Relaxed crystal structures

C6O3N6 (P21/c), relaxed in r2SCAN+rVV10:
{"group": "P2_1/c", "cell": {"a": 11.674, "b": 8.425, "c": 7.682, "beta": 102.11}, "sites": [["C", "4e", 0.3769, 0.1074, 0.348], ["C", "4e", 0.3918, 1.0145, 0.1985], ["C", "4e", 0.2643, 0.1187, 0.3944], ["C", "4e", 0.1651, 0.042, 0.2875], ["C", "4e", 0.1786, 0.9537, 0.1328], ["C", "4e", 0.2915, 0.9381, 0.089], ["O", "4e", 0.5547, 0.1119, 0.3283], ["O", "4e", 0.115, 0.1548, 0.5061], ["O", "4e", 0.1639, 0.8137, 0.9011], ["N", "4e", 0.4775, 0.1667, 0.4267], ["N", "4e", 0.5023, 1.018, 0.1895], ["N", "4e", 0.2323, 0.1878, 0.5286], ["N", "4e", 0.074, 0.0653, 0.3582], ["N", "4e", 0.1014, 0.8765, 0.0161], ["N", "4e", 0.2808, 0.8512, -0.0545]]}

C4O2N10 (P21/c), relaxed in r2SCAN+rVV10:
{"group": "P2_1/c", "cell": {"a": 14.525, "b": 4.298, "c": 6.944, "beta": 108.27}, "sites": [["C", "4e", 0.0489, 0.9731, 0.0031], ["C", "4e", 0.199, 0.0333, 0.0901], ["O", "4e", 0.1205, 0.1568, 0.1227], ["N", "4e", 0.0809, 0.763, 0.9071], ["N", "4e", 0.1803, 0.8012, 0.9637], ["N", "4e", 0.2869, 0.1636, 0.1941], ["N", "4e", 0.3563, 0.0403, 0.1561], ["N", "4e", 0.4253, 0.9505, 0.1351]]}

S8O (Pca21), relaxed in r2SCAN:
{"group": "Pca2_1", "cell": {"a": 13.548, "b": 8.285, "c": 8.213}, "sites": [["S", "4a", 0.0279, 0.0174, 0], ["S", "4a", 0.0269, 0.5221, 0.4969], ["S", "4a", 0.0871, 0.1388, 0.5593], ["S", "4a", 0.0873, 0.3215, 0.3912], ["S", "4a", 0.121, 0.4623, 0.9289], ["S", "4a", 0.1434, 0.972, 0.1442], ["S", "4a", 0.2041, 0.5659, 0.101], ["S", "4a", 0.2364, 0.8079, 0.993], ["O", "4a", 0.19, 0.8066, 0.8301]]}
